Relaxed structures from a DFT study of these cases:
- Ni in place of one W atom in the top plane of the W(100) surface
- Ni in place of one W atom 1.5 Å below the W(100) surface
- Ni in place of one W atom 3.1 Å below the W(100) surface
- Ni in place of one W atom 4.6 Å below the W(100) surface

They can include metastable forms, forms that only their symmetry keeps from distorting, and reference structures, such as a clean host or a free molecule. Many lattices were held, and may come from another functional. Learned potentials proposed many of the starting structures, and made any amorphous part.

A slab (1 Ni and 55 W atoms), relaxed in rev-vdW-DF2 with the first 16 atoms held:
56
Lattice="8.9724 0 0 0 8.9724 0 0 0 23" pbc="T T F"
W 2.243 0 5.5
W 6.729 0 5.5
W 0 2.243 5.5
W 4.486 2.243 5.5
W 2.243 4.486 5.5
W 6.729 4.486 5.5
W 0 6.729 5.5
W 4.486 6.729 5.5
W 0 0 7.086
W 4.486 0 7.086
W 2.243 2.243 7.086
W 6.729 2.243 7.086
W 0 4.486 7.086
W 4.486 4.486 7.086
W 2.243 6.729 7.086
W 6.729 6.729 7.086
W 2.242 -0.001 8.657
W 6.73 -0.001 8.657
W 0 2.243 8.657
W 4.486 2.243 8.667
W 2.242 4.487 8.657
W 6.73 4.487 8.657
W 0 6.729 8.653
W 4.486 6.729 8.656
W 0 0.002 10.248
W 0 4.484 10.247
W 2.245 6.729 10.247
W 6.727 6.729 10.247
W 4.486 0.006 10.251
W 2.249 2.243 10.251
W 6.723 2.243 10.25
W 4.486 4.48 10.25
W 2.246 0.003 11.806
W 6.727 0.003 11.806
W 0 2.243 11.8
W 4.486 2.243 11.835
W 2.246 4.484 11.806
W 6.726 4.484 11.806
W 0 6.729 11.794
W 4.486 6.729 11.8
W 2.225 2.244 13.437
W 6.747 2.244 13.437
W 0 4.49 13.436
W 4.486 4.504 13.437
W 2.238 6.731 13.437
W 6.734 6.731 13.437
W 0 8.967 13.438
W 4.486 8.954 13.437
Ni 4.486 2.242 14.663
W 2.26 0.018 14.819
W 6.716 0.017 14.819
W 8.97 2.24 14.828
W 2.256 4.477 14.819
W 6.719 4.478 14.819
W 4.485 6.723 14.828
W 8.97 6.724 14.819

A slab (1 Ni and 55 W atoms), relaxed in rev-vdW-DF2 with the first 16 atoms held:
56
Lattice="8.9724 0 0 0 8.9724 0 0 0 23" pbc="T T F"
W 2.243 0 5.5
W 6.729 0 5.5
W 0 2.243 5.5
W 4.486 2.243 5.5
W 2.243 4.486 5.5
W 6.729 4.486 5.5
W 0 6.729 5.5
W 4.486 6.729 5.5
W 0 0 7.086
W 4.486 0 7.086
W 2.243 2.243 7.086
W 6.729 2.243 7.086
W 0 4.486 7.086
W 4.486 4.486 7.086
W 2.243 6.729 7.086
W 6.729 6.729 7.086
W 2.243 0 8.666
W 6.729 0.001 8.658
W 0.003 2.243 8.659
W 4.484 2.243 8.659
W 2.243 4.486 8.665
W 6.729 4.485 8.658
W 0 6.729 8.654
W 4.486 6.729 8.654
W 6.729 2.243 10.239
W 2.243 6.729 10.247
W 6.729 6.729 10.247
W 0.006 0.002 10.251
W 4.481 0.002 10.251
W 2.243 2.243 10.258
W 0.006 4.484 10.251
W 4.481 4.484 10.251
W 4.512 2.243 11.818
W 8.946 2.243 11.818
W 2.243 4.52 11.833
W 6.729 4.495 11.803
W 4.487 6.729 11.796
W 8.971 6.729 11.796
W 2.243 8.939 11.834
W 6.729 8.963 11.804
Ni 2.243 2.245 12.982
W 4.493 4.521 13.422
W 8.966 4.521 13.421
W 4.493 8.937 13.422
W 8.965 8.937 13.422
W 6.729 2.243 13.45
W 2.243 6.729 13.49
W 6.729 6.729 13.455
W 6.73 0.061 14.822
W 2.243 0.548 14.817
W 0.23 2.243 14.781
W 4.256 2.243 14.781
W 2.243 3.938 14.818
W 6.73 4.425 14.822
W 0.037 6.728 14.835
W 4.448 6.728 14.835

A slab (1 Ni and 55 W atoms), relaxed in rev-vdW-DF2 with the first 16 atoms held:
56
Lattice="8.9724 0 0 0 8.9724 0 0 0 23" pbc="T T F"
W 2.243 0 5.5
W 6.729 0 5.5
W 0 2.243 5.5
W 4.486 2.243 5.5
W 2.243 4.486 5.5
W 6.729 4.486 5.5
W 0 6.729 5.5
W 4.486 6.729 5.5
W 0 0 7.086
W 4.486 0 7.086
W 2.243 2.243 7.086
W 6.729 2.243 7.086
W 0 4.486 7.086
W 4.486 4.486 7.086
W 2.243 6.729 7.086
W 6.729 6.729 7.086
W 2.245 0.002 8.662
W 4.48 2.243 8.669
W 8.97 2.243 8.655
W 2.245 4.485 8.662
W 6.731 4.487 8.66
W 0.002 6.729 8.658
W 4.484 6.729 8.663
W 6.731 8.971 8.66
W 0.007 0.002 10.243
W 6.713 2.243 10.238
W 0.007 4.484 10.243
W 2.248 6.729 10.246
W 6.733 6.729 10.245
W 4.488 0.003 10.251
W 2.239 2.243 10.275
W 4.488 4.483 10.251
W 6.748 -0.001 11.816
W 8.919 2.243 11.787
W 2.278 4.497 11.822
W 6.748 4.487 11.816
W 0.001 6.729 11.812
W 4.479 6.729 11.815
W 2.279 8.962 11.822
W 4.469 2.243 11.853
Ni 2.036 2.243 13.177
W 0.073 0.035 13.396
W 6.695 2.243 13.427
W 0.072 4.452 13.396
W 4.541 4.513 13.411
W 6.72 6.729 13.412
W 4.541 8.945 13.411
W 2.205 6.729 13.466
W 2.422 0.159 14.798
W 4.06 2.243 14.768
W 2.422 4.327 14.798
W 7.006 0.024 14.876
W 8.791 2.243 14.859
W 7.006 4.462 14.876
W 4.292 6.729 14.854
W 8.766 6.729 14.868

A slab (1 Ni and 55 W atoms), relaxed in rev-vdW-DF2 with the first 16 atoms held:
56
Lattice="8.9724 0 0 0 8.9724 0 0 0 23" pbc="T T F"
W 2.243 0 5.5
W 6.729 0 5.5
W 0 2.243 5.5
W 4.486 2.243 5.5
W 2.243 4.486 5.5
W 6.729 4.486 5.5
W 0 6.729 5.5
W 4.486 6.729 5.5
W 0 0 7.086
W 4.486 0 7.086
W 2.243 2.243 7.086
W 6.729 2.243 7.086
W 0 4.486 7.086
W 4.486 4.486 7.086
W 2.243 6.729 7.086
W 6.729 6.729 7.086
W 2.245 0 8.656
W 6.727 0 8.658
W 0.004 2.248 8.657
W 4.48 2.249 8.658
W 2.245 4.486 8.694
W 6.735 4.486 8.658
W 0.004 6.724 8.657
W 4.48 6.724 8.658
W 0 0 10.237
W 4.484 0 10.241
W 2.236 2.246 10.249
W 6.728 2.243 10.244
W 4.495 4.486 10.242
W 2.236 6.727 10.249
W 6.728 6.729 10.244
W 0.005 4.486 10.261
Ni 2.313 4.488 11.707
W 2.258 0 11.8
W 6.742 0 11.808
W 8.964 2.246 11.803
W 4.456 2.269 11.801
W 6.75 4.486 11.811
W 4.456 6.704 11.802
W 8.964 6.726 11.803
W 0.05 0 13.394
W 4.52 0 13.398
W 2.201 2.27 13.392
W 6.692 2.255 13.416
W 0.087 4.485 13.405
W 4.522 4.487 13.408
W 2.2 6.703 13.391
W 6.692 6.717 13.416
W 4.246 2.23 14.846
W 2.472 4.487 14.843
W 4.244 6.744 14.847
W 2.487 0.001 14.862
W 8.747 2.197 14.87
W 7.04 4.485 14.871
W 8.747 6.77 14.87
W 6.992 8.97 14.883

A slab (1 Ni and 55 W atoms), relaxed in rev-vdW-DF2 with the first 16 atoms held:
56
Lattice="8.9724 0 0 0 8.9724 0 0 0 23" pbc="T T F"
W 2.243 0 5.5
W 6.729 0 5.5
W 0 2.243 5.5
W 4.486 2.243 5.5
W 2.243 4.486 5.5
W 6.729 4.486 5.5
W 0 6.729 5.5
W 4.486 6.729 5.5
W 0 0 7.086
W 4.486 0 7.086
W 2.243 2.243 7.086
W 6.729 2.243 7.086
W 0 4.486 7.086
W 4.486 4.486 7.086
W 2.243 6.729 7.086
W 6.729 6.729 7.086
W 0.002 6.729 8.649
W 6.731 0 8.657
W 4.484 2.243 8.656
W 8.969 2.243 8.657
W 2.246 4.493 8.652
W 6.731 4.486 8.657
W 4.477 6.729 8.657
W 2.246 8.966 8.653
W 2.244 2.243 10.237
W 6.728 2.243 10.239
W 0.025 4.509 10.233
W 4.469 4.505 10.233
Ni 2.209 6.728 10.195
W 6.726 6.729 10.234
W 0.025 8.949 10.233
W 4.47 8.954 10.233
W 6.742 0.001 11.802
W 4.469 2.243 11.805
W 8.954 2.243 11.796
W 2.261 4.491 11.793
W 6.742 4.486 11.802
W 4.451 6.729 11.798
W 8.958 6.729 11.795
W 2.261 8.968 11.793
W 2.206 6.729 13.338
W 0.044 0 13.391
W 4.523 0.001 13.397
W 2.194 2.243 13.406
W 6.693 2.243 13.406
W 0.044 4.487 13.391
W 4.523 4.485 13.397
W 6.687 6.729 13.396
W 4.226 2.243 14.865
W 8.737 2.243 14.864
W 2.483 4.516 14.867
W 6.982 4.508 14.865
W 4.208 6.729 14.872
W 8.73 6.729 14.863
W 2.483 8.943 14.867
W 6.982 8.951 14.866
